Relaxed crystal structures

Sc2GaAl (Fm-3m), relaxed in r2SCAN:
{"group": "Fm-3m", "cell": {"a": 6.713}, "sites": [["Sc", "8c", 0.25, 0.25, 0.25], ["Al", "4a", 0, 0, 0], ["Ga", "4b", 0.5, 0.5, 0.5]]}

Sc2GaAl (Fm-3m), relaxed in PBEsol:
{"group": "Fm-3m", "cell": {"a": 6.656}, "sites": [["Sc", "8c", 0.25, 0.25, 0.25], ["Al", "4a", 0, 0, 0], ["Ga", "4b", 0.5, 0.5, 0.5]]}

Sc2InGa (Fm-3m), relaxed in r2SCAN:
{"group": "Fm-3m", "cell": {"a": 6.903}, "sites": [["Sc", "8c", 0.25, 0.25, 0.25], ["In", "4a", 0, 0, 0], ["Ga", "4b", 0.5, 0.5, 0.5]]}

Sc2CdGa (Fm-3m), relaxed in r2SCAN:
{"group": "Fm-3m", "cell": {"a": 6.86}, "sites": [["Sc", "8c", 0.25, 0.25, 0.25], ["Cd", "4a", 0, 0, 0], ["Ga", "4b", 0.5, 0.5, 0.5]]}

Sc16ZnGa7Al8 (Fm-3m), relaxed in r2SCAN:
{"group": "Fm-3m", "cell": {"a": 13.43}, "sites": [["Sc", "32f", 0.1249, 0.1249, 0.1249], ["Sc", "32f", 0.3753, 0.3753, 0.3753], ["Zn", "4a", 0, 0, 0], ["Ga", "4b", 0.5, 0.5, 0.5], ["Ga", "24d", 0, 0.25, 0.25], ["Al", "8c", 0.25, 0.25, 0.25], ["Al", "24e", 0.2481, 0, 0]]}

Sc16RuGa6Al9 (Fm-3m), relaxed in r2SCAN:
{"group": "Fm-3m", "cell": {"a": 13.385}, "sites": [["Sc", "32f", 0.1232, 0.1232, 0.1232], ["Sc", "32f", 0.3739, 0.3739, 0.3739], ["Ru", "4a", 0, 0, 0], ["Al", "4b", 0.5, 0.5, 0.5], ["Ga", "24d", 0, 0.25, 0.25], ["Al", "8c", 0.25, 0.25, 0.25], ["Al", "24e", 0.2501, 0, 0]]}

Sc16NiGa6Al9 (Fm-3m), relaxed in r2SCAN:
{"group": "Fm-3m", "cell": {"a": 13.397}, "sites": [["Sc", "32f", 0.1228, 0.1228, 0.1228], ["Sc", "32f", 0.3737, 0.3737, 0.3737], ["Ni", "4a", 0, 0, 0], ["Al", "4b", 0.5, 0.5, 0.5], ["Ga", "24d", 0, 0.25, 0.25], ["Al", "8c", 0.25, 0.25, 0.25], ["Al", "24e", 0.2514, 0, 0]]}

Sc16PtGa6Al9 (Fm-3m), relaxed in r2SCAN:
{"group": "Fm-3m", "cell": {"a": 13.421}, "sites": [["Sc", "32f", 0.1243, 0.1243, 0.1243], ["Sc", "32f", 0.3739, 0.3739, 0.3739], ["Pt", "4a", 0, 0, 0], ["Al", "4b", 0.5, 0.5, 0.5], ["Ga", "24d", 0, 0.25, 0.25], ["Al", "8c", 0.25, 0.25, 0.25], ["Al", "24e", 0.2526, 0, 0]]}

Sc16IrGa6Al9 (Fm-3m), relaxed in r2SCAN:
{"group": "Fm-3m", "cell": {"a": 13.394}, "sites": [["Sc", "32f", 0.1232, 0.1232, 0.1232], ["Sc", "32f", 0.3737, 0.3737, 0.3737], ["Ir", "4a", 0, 0, 0], ["Al", "4b", 0.5, 0.5, 0.5], ["Ga", "24d", 0, 0.25, 0.25], ["Al", "8c", 0.25, 0.25, 0.25], ["Al", "24e", 0.2526, 0, 0]]}

Sc16RhGa6Al9 (Fm-3m), relaxed in r2SCAN:
{"group": "Fm-3m", "cell": {"a": 13.4}, "sites": [["Sc", "32f", 0.1238, 0.1238, 0.1238], ["Sc", "32f", 0.3739, 0.3739, 0.3739], ["Rh", "4a", 0, 0, 0], ["Al", "4b", 0.5, 0.5, 0.5], ["Ga", "24d", 0, 0.25, 0.25], ["Al", "8c", 0.25, 0.25, 0.25], ["Al", "24e", 0.2513, 0, 0]]}

Sc16RuGa6Al8Si (Fm-3m), relaxed in r2SCAN:
{"group": "Fm-3m", "cell": {"a": 13.366}, "sites": [["Sc", "32f", 0.1253, 0.1253, 0.1253], ["Sc", "32f", 0.3769, 0.3769, 0.3769], ["Ru", "4a", 0, 0, 0], ["Si", "4b", 0.5, 0.5, 0.5], ["Ga", "24d", 0, 0.25, 0.25], ["Al", "8c", 0.25, 0.25, 0.25], ["Al", "24e", 0.2428, 0, 0]]}

Sc16MgIrGa6Al8 (Fm-3m), relaxed in PBEsol:
{"group": "Fm-3m", "cell": {"a": 13.326}, "sites": [["Sc", "32f", 0.1221, 0.1221, 0.1221], ["Sc", "32f", 0.3718, 0.3718, 0.3718], ["Ir", "4a", 0, 0, 0], ["Mg", "4b", 0.5, 0.5, 0.5], ["Ga", "24d", 0, 0.25, 0.25], ["Al", "8c", 0.25, 0.25, 0.25], ["Al", "24e", 0.2562, 0, 0]]}

Sc16IrZnGa6Al8 (Fm-3m), relaxed in PBEsol:
{"group": "Fm-3m", "cell": {"a": 13.268}, "sites": [["Sc", "32f", 0.1235, 0.1235, 0.1235], ["Sc", "32f", 0.3749, 0.3749, 0.3749], ["Ir", "4a", 0, 0, 0], ["Zn", "4b", 0.5, 0.5, 0.5], ["Ga", "24d", 0, 0.25, 0.25], ["Al", "8c", 0.25, 0.25, 0.25], ["Al", "24e", 0.2516, 0, 0]]}

Sc16IrZnGa6Al8 (Fm-3m), relaxed in r2SCAN:
{"group": "Fm-3m", "cell": {"a": 13.38}, "sites": [["Sc", "32f", 0.1235, 0.1235, 0.1235], ["Sc", "32f", 0.3748, 0.3748, 0.3748], ["Ir", "4a", 0, 0, 0], ["Zn", "4b", 0.5, 0.5, 0.5], ["Ga", "24d", 0, 0.25, 0.25], ["Al", "8c", 0.25, 0.25, 0.25], ["Al", "24e", 0.2517, 0, 0]]}

Sc16RuGa6Al9 (I4/mmm), relaxed in r2SCAN:
{"group": "I4/mmm", "cell": {"a": 9.471, "c": 13.362}, "sites": [["Sc", "16n", 0, 0.2463, 0.1243], ["Sc", "16n", 0, 0.2525, 0.3724], ["Ru", "2a", 0, 0, 0], ["Al", "2b", 0, 0, 0.5], ["Al", "4c", 0, 0.5, 0], ["Al", "8h", 0.2501, 0.2501, 0], ["Al", "4e", 0, 0, 0.2504], ["Ga", "4d", 0, 0.5, 0.25], ["Ga", "8f", 0.25, 0.25, 0.25]]}
